Relaxed point defects in BaInBiS4 (Pnma)

Each is one defect in a periodic cell, named by the atoms that it adds and removes. Nearby atoms may have rearranged, and its site needn't be the most stable one. Unless it was free, the lattice is the bulk crystal's, which may come from another functional.

In in place of one S atom (Ba12Bi12In13S47, charge -2, atomic moments summing to 0.5 μB), relaxed in r2SCAN+rVV10:
84
Lattice="0 -12.0858 0 -12.1556 0 0 0 0 -14.4149" pbc="T T T"
S -4.631 -7.055 -14.151
S -4.624 -3.012 -14.149
S -4.61 -11.071 -13.883
S -1.008 -11.075 -13.264
S -1.027 -7.07 -13.268
S -1.024 -2.994 -13.259
In -6.994 -7.049 -12.969
In -6.992 -3.014 -12.972
In -6.961 -11.078 -12.914
Bi -11.263 -9.064 -12.829
Bi -11.28 -5.031 -12.836
Bi -11.258 -1.005 -12.83
Ba -3.127 -9.054 -12.064
Ba -3.112 -5.029 -12.129
Ba -3.125 -1.001 -12.068
S -9.448 -11.073 -11.988
S -9.47 -7.009 -11.999
S -9.466 -3.052 -11.997
S -6.359 -8.99 -11.373
S -6.32 -5.033 -11.41
S -6.353 -1.079 -11.371
S -0.226 -9.051 -10.247
S -0.252 -5.04 -10.237
S -0.225 -1.025 -10.245
S -3.317 -7.015 -9.589
S -3.317 -3.05 -9.596
S -3.294 -11.076 -9.534
Ba -9.175 -9.054 -9.535
Ba -9.193 -5.032 -9.517
Ba -9.176 -1.006 -9.533
Bi -5.2 -9.076 -8.791
Bi -5.183 -5.036 -8.848
Bi -5.2 -0.994 -8.79
In -0.811 -11.082 -8.69
In -0.86 -7.025 -8.653
In -0.864 -3.053 -8.657
S -7.001 -11.078 -8.638
S -7.082 -7.047 -8.389
S -7.085 -3.023 -8.384
S -10.639 -11.078 -7.503
S -10.665 -7.041 -7.516
S -10.668 -3.035 -7.518
S -1.429 -9.033 -6.967
S -1.429 -1.047 -6.967
S -1.465 -5.04 -6.91
S -5.06 -5.037 -6.07
S -5.102 -9.098 -6.02
S -5.099 -0.98 -6.02
In -11.26 -9.04 -5.797
In -11.269 -5.037 -5.799
In -11.261 -1.034 -5.798
Bi -7.18 -11.081 -5.553
Bi -6.959 -7.041 -5.561
Bi -6.956 -3.033 -5.562
Ba -2.796 -11.086 -5.096
Ba -2.976 -7.072 -4.903
Ba -2.973 -3.017 -4.902
S -8.829 -5.04 -4.831
S -8.865 -9.024 -4.747
S -8.871 -1.054 -4.747
S -11.845 -11.079 -4.214
S -11.897 -7.034 -4.21
S -11.899 -3.04 -4.206
In -5.599 -11.069 -3.112
S -5.879 -6.946 -3.06
S -5.86 -3.112 -3.06
S -2.624 -9.074 -2.442
S -2.735 -5.047 -2.406
S -2.612 -1.015 -2.447
Ba -9.014 -7.039 -2.257
Ba -9.006 -3.043 -2.261
Ba -9.093 -11.084 -2.234
Bi -0.902 -11.081 -1.687
Bi -0.878 -7.09 -1.67
Bi -0.876 -2.99 -1.668
In -5.209 -5.032 -1.462
In -5.293 -9.015 -1.328
In -5.281 -1.049 -1.335
S -11.141 -9.042 -1.185
S -11.098 -5.037 -1.151
S -11.139 -1.042 -1.18
S -7.539 -5.031 -0.255
S -7.714 -1.026 -0.152
S -7.718 -9.037 -0.148

In in place of one Ba atom (Ba11Bi12In13S48, charge +1), loosely relaxed in r2SCAN+rVV10:
84
Lattice="0 -12.0858 0 -12.1556 0 0 0 0 -14.4149" pbc="T T T"
S -4.648 -11.079 -14.076
S -4.624 -7.053 -14.091
S -4.625 -3.018 -14.089
S -1.045 -11.077 -13.338
S -1.044 -7.055 -13.254
S -1.044 -3.013 -13.254
In -7.005 -11.08 -13.018
In -6.976 -7.023 -13.003
In -6.976 -3.052 -13.002
Bi -11.292 -9.078 -12.894
Bi -11.293 -0.992 -12.896
Bi -11.262 -5.035 -12.844
S -9.459 -11.076 -12.074
Ba -3.14 -9.074 -12.1
S -9.449 -7.038 -12.078
Ba -3.159 -5.031 -12.101
S -9.448 -3.028 -12.081
Ba -3.141 -0.99 -12.099
S -6.373 -9.064 -11.407
S -6.379 -5.039 -11.365
S -6.373 -1.01 -11.406
S -0.298 -9.042 -10.261
S -0.297 -1.037 -10.262
S -0.301 -5.039 -10.237
Ba -9.232 -9.048 -9.567
S -3.386 -7.058 -9.574
S -3.386 -3.012 -9.571
Ba -9.23 -1.016 -9.568
Ba -9.26 -5.031 -9.535
S -3.367 -11.077 -9.329
Bi -5.359 -9.006 -8.88
Bi -5.355 -1.065 -8.877
In -0.603 -11.082 -8.771
Bi -5.199 -5.038 -8.799
In -0.936 -7.01 -8.669
In -0.935 -3.064 -8.67
S -7.129 -11.078 -8.359
S -7.157 -7.031 -8.32
S -7.154 -3.041 -8.32
S -10.567 -11.079 -7.496
S -10.782 -7.086 -7.508
S -10.782 -2.986 -7.51
S -1.43 -9.198 -6.889
S -1.536 -5.035 -6.907
S -1.43 -0.868 -6.89
In -3.182 -11.077 -6.688
S -4.89 -9.243 -6.063
S -4.892 -0.826 -6.061
S -4.983 -5.034 -6.021
In -11.358 -5.034 -5.812
In -11.219 -9.082 -5.723
In -11.219 -0.988 -5.725
Bi -6.909 -11.073 -5.496
Bi -6.904 -7.012 -5.527
Bi -6.904 -3.048 -5.53
S -8.703 -5.033 -4.933
S -8.73 -9.016 -4.834
Ba -2.906 -7.177 -4.84
Ba -2.906 -2.896 -4.84
S -8.729 -1.051 -4.835
S -11.746 -11.078 -4.185
S -11.842 -7.03 -4.193
S -11.843 -3.034 -4.194
S -5.872 -11.077 -2.955
S -5.791 -7.056 -3.004
S -5.79 -3.014 -3.004
S -2.731 -5.038 -2.37
Ba -9.037 -11.083 -2.281
S -2.741 -9.051 -2.281
Ba -9.016 -7.053 -2.29
Ba -9.015 -3.026 -2.293
S -2.742 -1.026 -2.277
Bi -0.994 -11.079 -1.777
Bi -0.911 -7.065 -1.582
Bi -0.909 -3.006 -1.581
In -5.209 -9.081 -1.396
In -5.162 -5.036 -1.402
In -5.208 -0.991 -1.397
S -11.151 -9.054 -1.191
S -11.151 -1.022 -1.192
S -11.113 -5.037 -1.147
S -7.561 -9.046 -0.271
S -7.523 -5.037 -0.314
S -7.559 -1.028 -0.271
